Relaxed structures from a DFT study of an O vacancy near the interface of amorphous Al2O3 on amorphous InGaZnO4

They can include metastable forms and reference structures, such as a clean host or a free molecule. Learned potentials proposed many of the starting structures, and made any amorphous part.

A periodic cell (Al52Ga20In20O157Zn20, charge +1, net moment 1 μB), relaxed in r2SCAN:
269
Lattice="11 0 0 0 11 0 0 0 25.6374" pbc="T T T"
O 7.581 9.497 0.219
Ga 8.3 3.779 0.324
O 0.296 9.94 0.254
In 2.58 3.961 0.484
Zn 6.978 0.276 0.693
Zn 3.572 0.552 0.689
O 5.707 7.196 0.669
Ga 5.693 5.308 1.08
O 8.961 5.356 1.111
In 3.573 7.516 1.091
In 9.418 9.115 1.052
O 5.869 3.246 1.172
In 10.944 6.171 1.189
O 1.393 7.739 1.151
O 3.84 5.388 1.326
O 3.076 2.221 1.63
O 9.083 2.685 1.615
Zn 10.986 2.918 1.648
O 3.347 9.821 1.589
O 0.415 0.998 1.754
Zn 1.47 9.661 1.866
O 0.914 4.499 2.198
O 5.822 0.318 2.34
O 8.778 10.646 2.434
O 9.622 7.578 2.546
Ga 5.788 2.146 2.576
O 6.363 5.56 2.882
Zn 8.421 5.854 2.962
Ga 10.349 0.334 3.081
O 4.225 7.697 3.113
Ga 2.798 2.047 3.421
Zn 8.822 2.906 3.506
O 0.379 9.761 3.51
In 4.25 9.893 3.49
O 1 6.745 3.745
O 7.134 2.122 3.853
O 4.55 2.72 3.86
Zn 4.92 4.718 3.962
Ga 1.303 4.898 3.983
Ga 10.693 8.027 3.994
O 2.873 0.373 4.114
In 7.325 10.925 4.088
O 9.303 4.574 4.278
Zn 2.808 7.167 4.317
In 5.962 7.314 4.301
O 1.608 3.026 4.382
O 6.01 9.363 4.395
O 10.077 1.488 4.489
O 3.156 5.228 4.599
O 7.869 6.925 4.995
Zn 1.587 10.248 5.047
O 2.938 8.882 5.178
O 8.708 10.063 5.432
Ga 5.627 2.428 5.466
O 6.09 4.238 5.554
Zn 0.054 2.976 5.653
O 6.296 0.786 5.814
O 10.61 8.168 5.799
O 0.782 4.907 5.903
In 8.171 5.026 5.942
O 5.008 6.869 6.175
In 2.709 4.07 6.39
In 9.711 0.525 6.454
O 4.036 2.362 6.559
In 8.583 8.275 6.592
Zn 0.201 6.533 6.717
O 0.766 10.757 6.746
O 9.688 2.588 7.049
In 3.795 8.313 7.002
Zn 2.623 0.943 7.203
O 1.423 2.51 7.193
O 9.315 6.329 7.342
Zn 5.581 5.444 7.403
O 3.951 10.437 7.476
O 1.684 7.645 7.62
In 6.157 10.849 7.625
O 7.351 4.493 7.818
O 6.88 8.853 7.766
Ga 0.723 9.246 7.838
O 8.245 0.459 8.002
O 3.921 4.552 8.066
In 8.006 2.595 8.438
Ga 4.376 2.743 8.446
O 5.998 1.865 8.523
O 10.007 8.996 8.519
In 0.167 2.81 8.826
Zn 8.525 5.587 8.99
O 4.053 8.308 9.121
O 3.272 1.327 9.238
O 5.844 6.129 9.354
O 1.768 9.724 9.396
Ga 3.645 10.236 9.396
O 9.449 3.892 9.564
Zn 2.185 7.522 9.602
In 6.207 8.185 9.636
O 10.545 1.047 9.765
In 8.835 10.833 9.922
O 1.63 3.708 10.039
O 5.492 10.412 9.953
Ga 9.971 7.959 10.087
O 8.294 7.143 10.208
O 4.556 3.325 10.341
Ga 4.59 5.186 10.3
O 0.385 6.842 10.33
Zn 5.897 1.477 10.509
O 7.858 1.716 10.519
Zn 0.798 10.864 10.622
Ga 2.85 2.503 10.82
O 3.027 6.204 10.82
O 10.155 9.505 11.261
In 1.059 5.161 11.439
O 1.94 1.041 11.544
In 9.064 3.052 11.509
O 3.464 9.229 11.767
Zn 7.497 6.397 11.917
Ga 4.174 7.293 12.032
O 5.934 8.204 12.016
O 5.205 5.661 12.079
Zn 5.175 10.181 12.109
O 5.276 1.087 12.278
O 10.84 3.56 12.301
O 8.127 4.677 12.396
O 2.978 3.127 12.694
Ga 9.941 8.936 13.024
O 8.41 7.844 13.153
Ga 2.01 1.569 13.279
Ga 2.46 9.157 13.345
Zn 4.357 4.375 13.357
O 0.688 8.322 13.399
O 0.815 5.467 13.537
O 3.206 7.34 13.548
O 8.083 2.05 13.591
Ga 6.178 1.805 13.663
Ga 6.767 8.42 13.795
O 6.047 3.616 13.973
Al 7.814 4.069 14.022
O 1.902 10.853 13.969
Al 0.066 3.921 14.074
O 6.399 10.183 14.063
O 0.701 2.24 14.376
Al 0.82 6.919 14.498
O 9.677 10.063 14.469
O 9.442 3.792 14.878
In 9.457 1.129 14.956
O 7.504 5.589 14.984
O 5.806 7.582 15.228
O 3.239 9.175 15.164
O 4.182 5.62 15.265
Al 3.693 7.44 15.335
O 5.448 1.396 15.381
O 10.293 7.21 15.387
O 3.105 3.33 15.735
O 2.017 6.715 15.739
Al 2.114 10.395 15.748
Al 6.291 10.873 15.693
Al 5.87 5.709 15.799
Al 8.752 6.475 15.942
Al 9.954 8.96 15.883
O 0.716 4.225 15.957
Al 1.386 2.494 16.137
Al 2.521 5.002 16.053
O 7.933 0.305 16.254
O 2.274 1.008 16.34
O 8.309 8.24 16.274
Al 4.67 2.728 16.372
O 0.532 9.661 16.36
O 10.57 1.902 16.608
Al 9.83 3.608 16.723
O 5.797 4.101 16.726
O 5.616 9.701 16.799
Al 6.639 8.199 16.934
O 8.989 5.186 17.157
O 8.114 2.833 17.252
O 4.005 7.602 17.289
O 6.713 6.378 17.359
Al 7.316 4.373 17.609
O 2.785 10.143 17.656
Al 7.942 1.172 17.814
O 2.555 5.172 17.83
Al 4.243 9.259 17.824
O 4.338 1.951 17.91
O 1.581 2.616 18.069
Al 1.009 9.585 18.103
Al 2.676 1.071 18.168
Al 2.764 6.843 18.334
O 10.36 3.55 18.524
O 6.517 0.532 18.63
O 1.427 7.946 18.551
O 10.265 9.117 18.639
Al 10.919 1.809 18.673
Al 1.212 4.316 18.702
O 6.846 8.501 18.704
O 0.94 0.233 18.824
O 9.359 0.836 18.802
O 0.179 5.763 18.914
Al 7.265 6.786 19.165
O 7.53 4.756 19.326
Al 9.511 5.069 19.261
Al 10.752 7.456 19.308
O 9.001 6.842 19.357
Al 5.16 1.518 19.463
O 4.597 9.327 19.61
Al 9.508 10.313 19.693
Al 6.42 9.959 19.792
O 3.389 0.892 19.876
O 3.486 6.726 19.951
O 5.982 6.388 20.333
O 6.035 2.805 20.447
O 1.923 4.251 20.382
O 0.493 1.938 20.454
O 8.017 10.195 20.531
Al 1.01 0.216 20.735
Al 4.874 7.758 20.745
Al 6.185 4.626 20.793
O 2.101 9.775 20.848
O 5.6 0.349 20.867
Al 3.802 10.474 20.948
O 9.82 4.716 20.977
O 0.157 7.485 21.033
Al 2.99 5.488 21.096
O 10.476 10.404 21.112
O 6.236 8.772 21.447
Al 1.331 3.006 21.515
O 4.423 4.578 21.639
Al 6.629 1.657 21.828
Al 1.699 8.195 21.798
Al 0.102 5.797 21.861
O 3.647 8.261 22.007
O 1.873 6.297 22.195
Al 7.611 9.621 22.154
O 8.293 2.351 22.262
O 7.218 4.874 22.301
Al 8.895 4.206 22.41
O 1.036 0.501 22.543
O 2.736 2.464 22.507
O 0.485 3.998 22.67
O 3.9 10.942 22.76
Al 4.18 3.382 22.925
Al 10.636 10.269 22.896
O 6.998 0.106 23.013
O 9.086 9.093 23.003
O 5.643 2.411 23.128
O 9.814 5.956 23.117
Al 2.508 0.866 23.321
O 0.799 8.89 23.292
O 5.042 6.444 23.594
Al 4.16 7.913 23.645
Al 6.599 5.773 23.711
Al 9.294 7.48 23.781
Al 5.37 10.834 23.761
Al 8.734 1.746 23.888
O 10.028 0.556 24.2
O 9.332 3.563 24.217
O 7.593 7.181 24.202
O 5.374 9.127 24.256
Al 0.113 3.967 24.356
O 4.085 3.495 24.688
O 2.842 8.048 24.775
O 2.17 0.554 24.978
Al 5.735 2.656 25.024
Al 1.062 8.416 25.031
O 6.71 4.622 25.095
O 5.213 0.828 25.236
O 7.523 1.967 25.187
O 1.001 5.184 25.238
O 10.281 7.69 25.243
Al 6.568 8.231 25.218
O 0.607 2.606 25.36
Al 0.469 0.77 25.52

A periodic cell (Al52Ga20In20O157Zn20, charge +2), relaxed in r2SCAN:
269
Lattice="11 0 0 0 11 0 0 0 25.6374" pbc="T T T"
O 7.571 9.493 0.232
Ga 8.3 3.774 0.318
O 0.282 9.936 0.266
In 2.584 3.961 0.49
Zn 6.961 0.272 0.673
Zn 3.557 0.54 0.674
O 5.701 7.203 0.676
Ga 5.697 5.314 1.075
O 8.969 5.347 1.117
In 3.573 7.514 1.086
In 9.408 9.102 1.057
O 5.862 3.245 1.171
In 10.945 6.164 1.185
O 1.391 7.732 1.161
O 3.844 5.386 1.349
O 3.1 2.211 1.633
O 9.087 2.674 1.606
Zn 10.988 2.919 1.641
O 3.338 9.822 1.6
O 0.431 0.999 1.758
Zn 1.462 9.65 1.865
O 0.919 4.495 2.208
O 5.824 0.294 2.355
O 8.784 10.636 2.447
Ga 5.766 2.129 2.558
O 9.628 7.577 2.568
O 6.377 5.571 2.879
Zn 8.435 5.849 2.958
Ga 10.358 0.331 3.069
O 4.253 7.71 3.113
Ga 2.817 2.03 3.418
Zn 8.812 2.907 3.485
O 0.383 9.758 3.524
In 4.265 9.891 3.485
O 7.122 2.119 3.828
O 1 6.737 3.777
O 4.564 2.705 3.876
Zn 4.93 4.713 3.929
Ga 1.315 4.889 3.988
Ga 10.703 8.028 4.014
In 7.344 10.924 4.087
O 2.91 0.374 4.157
O 9.319 4.556 4.279
Zn 2.821 7.155 4.287
In 5.986 7.327 4.295
O 1.642 3.016 4.387
O 10.084 1.488 4.48
O 5.999 9.393 4.483
O 3.174 5.22 4.595
O 7.894 6.916 4.986
Zn 1.603 10.24 5.034
O 2.926 8.854 5.179
O 8.732 10.036 5.426
Ga 5.699 2.427 5.452
O 6.104 4.251 5.532
Zn 0.077 2.96 5.628
O 10.638 8.159 5.841
O 6.548 0.887 5.912
O 0.806 4.873 5.916
In 8.184 5.008 5.933
O 5.056 6.848 6.168
In 9.74 0.517 6.414
In 2.767 4.015 6.357
O 4.127 2.303 6.578
In 8.596 8.242 6.571
Zn 0.208 6.487 6.717
O 0.789 10.737 6.743
O 9.728 2.573 7.048
In 3.81 8.261 6.972
Zn 2.694 0.902 7.153
O 1.479 2.495 7.175
Zn 5.585 5.37 7.357
O 9.316 6.309 7.367
O 4.088 10.372 7.405
O 1.692 7.59 7.625
In 6.258 10.796 7.611
O 7.368 4.406 7.787
O 6.981 8.821 7.809
Ga 0.738 9.194 7.789
O 8.36 0.394 8.053
O 3.946 4.481 8.061
In 8.049 2.533 8.43
Ga 4.406 2.665 8.488
O 6.053 1.803 8.625
O 10.051 9.034 8.601
In 0.216 2.964 8.758
Zn 8.45 5.543 8.988
O 4.103 8.251 9.097
O 3.269 1.191 9.174
O 5.875 6.067 9.3
O 1.866 9.678 9.307
Ga 3.789 10.168 9.311
O 9.427 3.854 9.575
Zn 2.183 7.527 9.6
In 6.226 8.11 9.628
O 10.824 1.137 9.681
In 9.251 10.847 9.836
O 5.623 10.313 9.919
O 1.659 3.765 10.069
Ga 9.917 7.895 10.114
Zn 1.415 0.29 10.185
O 8.24 7.087 10.211
O 4.562 3.34 10.343
Ga 4.591 5.203 10.268
O 0.374 6.849 10.344
Zn 6.094 1.258 10.522
O 8.067 1.505 10.548
O 3.039 6.223 10.811
Ga 2.931 2.716 10.982
O 9.761 9.409 11.267
In 9.071 3.021 11.543
In 1.043 5.196 11.482
O 2.223 1.149 11.608
O 3.454 9.257 11.762
Zn 7.394 6.351 11.947
O 5.239 5.704 12.045
Ga 4.164 7.331 12.016
O 5.919 8.229 12.013
O 5.325 1.097 12.243
Zn 5.134 10.186 12.216
O 10.854 3.551 12.306
O 8.12 4.651 12.386
O 2.943 3.304 12.805
Ga 9.835 8.917 13.052
O 8.35 7.769 13.217
Ga 2.022 1.622 13.341
Ga 2.401 9.176 13.318
Zn 4.363 4.509 13.436
O 0.618 8.342 13.359
O 0.725 5.51 13.543
O 3.173 7.347 13.52
O 8.068 2.056 13.583
Ga 6.159 1.842 13.661
Ga 6.727 8.402 13.817
O 6.035 3.644 13.966
Al 7.798 4.087 14.03
O 1.86 10.879 13.954
Al 0.04 3.939 14.089
O 6.337 10.169 14.062
O 0.679 2.26 14.389
Al 0.765 6.96 14.502
O 9.617 10.063 14.483
O 9.414 3.8 14.881
In 9.424 1.133 14.967
O 7.469 5.603 14.987
O 3.19 9.186 15.131
O 4.157 5.63 15.248
O 5.754 7.587 15.238
Al 3.658 7.458 15.322
O 5.407 1.411 15.359
O 10.259 7.244 15.413
O 1.987 6.728 15.714
Al 2.079 10.411 15.737
Al 6.245 10.885 15.69
O 3.072 3.346 15.753
Al 5.841 5.725 15.82
Al 8.715 6.494 15.946
Al 9.908 8.984 15.921
O 0.687 4.242 15.955
Al 2.476 5.016 16.053
O 7.887 0.319 16.249
Al 1.355 2.51 16.154
O 2.25 1.023 16.331
O 8.259 8.255 16.278
Al 4.635 2.74 16.378
O 0.5 9.684 16.351
O 10.539 1.914 16.607
Al 9.793 3.617 16.731
O 5.764 4.112 16.73
O 5.577 9.712 16.798
Al 6.598 8.212 16.949
O 8.953 5.197 17.153
O 8.082 2.84 17.253
O 3.968 7.616 17.279
O 6.677 6.39 17.367
Al 7.285 4.38 17.617
O 2.756 10.153 17.642
Al 7.909 1.179 17.817
O 2.522 5.19 17.826
Al 4.21 9.269 17.832
O 4.314 1.952 17.909
O 1.552 2.625 18.071
Al 0.982 9.597 18.094
Al 2.651 1.077 18.167
Al 2.737 6.855 18.339
O 10.33 3.558 18.525
O 1.399 7.959 18.548
O 6.488 0.537 18.633
O 10.23 9.124 18.613
Al 10.89 1.818 18.682
Al 1.185 4.327 18.707
O 6.813 8.509 18.712
O 0.915 0.24 18.821
O 9.332 0.841 18.796
O 0.151 5.772 18.913
Al 7.239 6.795 19.174
O 7.506 4.766 19.33
Al 9.484 5.079 19.267
Al 10.726 7.466 19.305
O 8.976 6.854 19.359
Al 5.135 1.525 19.468
O 4.569 9.335 19.613
Al 9.483 10.318 19.688
Al 6.394 9.968 19.8
O 3.363 0.898 19.876
O 3.464 6.734 19.95
O 5.96 6.395 20.343
O 6.014 2.812 20.448
O 1.905 4.256 20.381
O 0.47 1.942 20.456
O 7.995 10.201 20.531
Al 0.99 0.219 20.733
Al 4.852 7.765 20.747
Al 6.165 4.632 20.8
O 5.576 0.357 20.872
O 2.083 9.779 20.85
Al 3.779 10.482 20.95
O 9.801 4.724 20.979
O 0.137 7.492 21.03
Al 2.971 5.494 21.098
O 10.458 10.4 21.104
O 6.213 8.783 21.45
Al 1.315 3.01 21.514
O 4.404 4.586 21.647
Al 6.614 1.663 21.827
Al 1.681 8.198 21.798
Al 0.083 5.803 21.86
O 3.627 8.259 22.012
O 1.851 6.301 22.195
Al 7.595 9.623 22.154
O 8.279 2.355 22.264
O 7.203 4.875 22.306
Al 8.882 4.208 22.413
O 1.014 0.503 22.541
O 2.718 2.466 22.51
O 0.468 4 22.668
O 3.881 10.943 22.762
Al 4.163 3.384 22.927
Al 10.619 10.268 22.891
O 6.986 0.11 23.014
O 9.071 9.095 23.004
O 5.627 2.411 23.131
O 9.802 5.957 23.123
Al 2.487 0.866 23.317
O 0.782 8.891 23.296
O 5.031 6.45 23.615
Al 4.147 7.918 23.646
Al 6.589 5.777 23.714
Al 9.284 7.482 23.782
Al 5.355 10.838 23.755
Al 8.722 1.742 23.886
O 10.016 0.552 24.206
O 9.325 3.56 24.222
O 7.584 7.184 24.206
O 5.362 9.133 24.259
Al 0.109 3.963 24.356
O 4.077 3.498 24.692
O 2.83 8.054 24.782
O 2.155 0.543 24.974
Al 5.725 2.657 25.022
Al 1.051 8.417 25.032
O 6.708 4.629 25.103
O 5.205 0.825 25.239
O 7.512 1.967 25.187
O 1.002 5.175 25.244
O 10.274 7.685 25.249
Al 6.556 8.234 25.215
O 0.604 2.601 25.362
Al 0.456 0.765 25.517

A periodic cell (Al52Ga20In20O157Zn20, charge +2), relaxed in r2SCAN:
269
Lattice="11 0 0 0 11 0 0 0 25.6374" pbc="T T T"
O 7.576 9.493 0.233
O 0.283 9.929 0.243
Ga 8.305 3.765 0.316
In 2.584 3.967 0.504
Zn 6.965 0.27 0.7
Zn 3.555 0.565 0.698
O 5.706 7.191 0.652
Ga 5.7 5.311 1.078
O 8.981 5.34 1.099
In 3.586 7.529 1.082
O 1.4 7.736 1.149
In 9.416 9.105 1.054
O 5.858 3.247 1.179
In 10.959 6.158 1.187
O 3.847 5.398 1.343
O 9.09 2.676 1.614
Zn 10.994 2.911 1.64
O 3.342 9.838 1.611
O 0.418 0.987 1.749
O 3.09 2.227 1.665
Zn 1.465 9.665 1.845
O 0.936 4.481 2.208
O 5.83 0.312 2.375
O 9.635 7.569 2.549
O 8.781 10.636 2.452
Ga 5.79 2.148 2.582
O 6.403 5.58 2.872
Zn 8.453 5.834 2.945
Ga 10.353 0.338 3.079
O 4.307 7.726 3.09
Ga 2.84 2.062 3.458
Zn 8.85 2.917 3.504
O 0.386 9.762 3.499
In 4.271 9.911 3.497
O 1.028 6.74 3.728
O 7.153 2.139 3.836
O 4.594 2.73 3.902
Zn 4.972 4.739 3.956
Ga 1.33 4.898 3.992
Ga 10.723 8.019 3.982
In 7.357 10.953 4.114
O 2.929 0.409 4.199
Zn 2.855 7.157 4.237
O 9.363 4.58 4.271
In 6.041 7.355 4.278
O 1.654 3.037 4.431
O 10.113 1.514 4.484
O 6.01 9.421 4.508
O 3.2 5.235 4.583
O 7.932 6.928 5.007
Zn 1.594 10.239 5.012
O 2.934 8.867 5.107
O 8.755 10.086 5.448
Ga 5.717 2.472 5.495
O 6.152 4.288 5.55
Zn 0.133 3.01 5.706
O 10.655 8.179 5.793
O 0.848 4.945 5.924
O 6.604 0.955 5.951
In 8.275 5.027 5.958
O 5.071 6.859 6.118
In 9.757 0.583 6.426
In 2.805 4.113 6.398
O 4.141 2.392 6.609
In 8.655 8.267 6.569
Zn 0.273 6.57 6.731
O 0.831 10.821 6.719
In 3.879 8.328 6.887
Zn 2.724 0.982 7.07
O 9.761 2.65 7.083
O 1.524 2.623 7.283
Zn 5.649 5.4 7.322
O 4.14 10.435 7.273
O 9.393 6.328 7.408
O 1.746 7.719 7.58
In 6.336 10.838 7.63
O 7.448 4.412 7.788
O 7.062 8.852 7.804
Ga 0.813 9.328 7.834
O 8.429 0.438 8.087
O 3.994 4.558 8.107
In 8.062 2.542 8.497
Ga 4.382 2.72 8.567
O 10.126 9.079 8.605
O 6.049 1.901 8.677
In 0.204 3.056 8.843
Zn 8.488 5.527 9.018
O 4.194 8.346 9.009
O 3.304 1.183 9.112
O 5.987 6.132 9.213
Ga 3.861 10.251 9.165
O 1.946 9.802 9.312
Zn 2.286 7.694 9.526
In 6.305 8.173 9.627
O 10.93 1.158 9.667
O 9.384 3.773 9.755
O 5.672 10.386 9.778
In 9.36 10.876 9.883
Zn 1.655 0.544 10.129
Ga 10.013 7.906 10.096
Ga 4.713 5.289 10.216
O 8.357 7.064 10.232
O 4.446 3.445 10.403
O 1.396 3.855 10.379
O 0.553 6.994 10.359
Zn 6.078 1.21 10.541
O 8.028 1.393 10.57
O 3.248 6.438 10.693
Ga 2.856 3.041 11.299
O 9.785 9.379 11.268
In 1.444 5.582 11.63
In 9.066 2.766 11.697
O 2.235 1.385 11.75
O 3.37 9.346 11.826
O 5.495 5.92 11.928
Zn 7.566 6.248 11.936
Ga 4.276 7.523 11.924
O 5.906 8.508 11.933
O 5.193 1.219 12.227
O 8.328 4.545 12.44
Zn 4.981 10.326 12.387
O 2.839 4.309 12.619
O 10.201 1.351 12.759
Ga 9.785 8.867 13.028
Ga 1.023 1.223 13.095
O 8.291 7.721 13.179
O 0.543 8.151 13.31
Ga 2.262 9.064 13.293
Zn 4.441 4.948 13.387
O 0.312 5.444 13.445
O 3.272 7.267 13.422
Ga 5.927 2.021 13.665
O 7.793 2.161 13.697
Ga 6.692 8.431 13.746
O 5.922 3.836 13.936
O 1.445 10.673 13.931
O 6.252 10.187 14.048
Al 7.768 4.056 14.055
O 1.048 2.616 14.248
Al 0.06 4.032 14.426
Al 0.577 6.842 14.515
O 9.529 9.928 14.491
In 9.286 1.046 14.762
O 9.395 3.754 14.913
O 7.476 5.575 15.013
O 3.083 9.168 15.042
O 5.749 7.601 15.195
O 4.167 5.676 15.335
Al 3.636 7.461 15.273
O 5.343 1.452 15.362
O 1.952 6.658 15.547
O 10.181 7.163 15.52
Al 1.946 10.366 15.69
Al 6.179 10.912 15.659
O 3.094 3.368 15.841
Al 5.858 5.701 15.832
Al 9.845 8.932 15.948
Al 1.432 2.497 16.083
O 0.714 4.284 16.074
Al 2.532 5.028 16.078
Al 8.622 6.457 16.084
O 7.835 0.272 16.202
O 2.236 0.965 16.27
O 8.221 8.245 16.334
O 10.538 1.868 16.369
Al 4.615 2.732 16.429
O 0.436 9.617 16.381
Al 9.689 3.452 16.758
O 5.755 4.092 16.761
O 5.515 9.727 16.772
Al 6.548 8.234 16.924
O 8.897 5.079 17.201
O 3.915 7.631 17.248
O 8.029 2.738 17.272
O 6.689 6.401 17.343
O 2.709 10.117 17.632
Al 7.256 4.272 17.665
Al 7.895 1.068 17.793
O 2.526 5.207 17.84
Al 4.181 9.272 17.838
O 4.292 1.895 17.927
O 1.526 2.565 18.04
Al 2.626 1.014 18.146
Al 0.953 9.547 18.11
Al 2.749 6.855 18.366
O 10.291 3.454 18.511
O 1.374 7.904 18.543
O 6.472 0.485 18.641
O 10.215 9.071 18.646
O 9.347 0.774 18.747
Al 10.906 1.764 18.73
Al 1.172 4.294 18.652
O 6.768 8.498 18.699
O 0.9 0.196 18.833
O 0.105 5.705 18.874
Al 9.451 5.017 19.247
Al 7.211 6.787 19.155
O 8.947 6.803 19.323
Al 10.703 7.403 19.294
O 7.467 4.713 19.351
Al 5.108 1.475 19.486
O 4.547 9.306 19.616
Al 9.479 10.278 19.699
Al 6.378 9.94 19.81
O 3.332 0.839 19.881
O 3.466 6.72 19.966
O 1.89 4.232 20.347
O 5.949 6.37 20.332
O 0.474 1.906 20.475
O 5.985 2.774 20.452
O 7.985 10.181 20.531
Al 0.996 0.18 20.748
Al 6.147 4.604 20.802
Al 4.851 7.74 20.76
O 2.057 9.725 20.841
O 5.558 0.321 20.882
O 9.783 4.686 20.966
O 0.119 7.439 21.015
Al 3.757 10.425 20.971
Al 2.958 5.46 21.085
O 10.447 10.391 21.115
O 6.216 8.756 21.444
Al 1.32 2.997 21.505
O 4.389 4.557 21.64
Al 6.599 1.637 21.832
Al 1.662 8.159 21.794
Al 0.072 5.765 21.853
O 3.627 8.269 22.009
O 1.849 6.277 22.183
Al 7.588 9.607 22.159
O 8.263 2.335 22.26
O 7.186 4.856 22.304
Al 8.861 4.186 22.407
O 2.712 2.45 22.508
O 1.026 0.458 22.553
O 0.475 3.992 22.658
O 3.874 10.924 22.775
Al 4.156 3.367 22.934
Al 10.612 10.246 22.9
O 6.979 0.095 23.015
O 9.065 9.078 23.006
O 5.617 2.39 23.138
O 9.793 5.934 23.113
Al 2.489 0.855 23.33
O 0.767 8.851 23.285
O 5.027 6.442 23.577
Al 4.153 7.916 23.642
Al 6.582 5.768 23.712
Al 9.288 7.462 23.782
Al 5.351 10.835 23.77
Al 8.715 1.73 23.884
O 10.01 0.542 24.198
O 9.322 3.545 24.207
O 7.584 7.172 24.198
Al 0.105 3.958 24.349
O 5.371 9.124 24.255
O 4.072 3.488 24.698
O 2.836 8.056 24.774
O 2.159 0.553 24.989
Al 5.725 2.652 25.032
Al 1.052 8.402 25.026
O 6.704 4.617 25.098
O 7.512 1.961 25.192
O 1.003 5.169 25.237
O 10.274 7.672 25.248
Al 6.57 8.232 25.211
O 5.205 0.82 25.255
O 0.593 2.596 25.355
Al 0.451 0.763 25.514
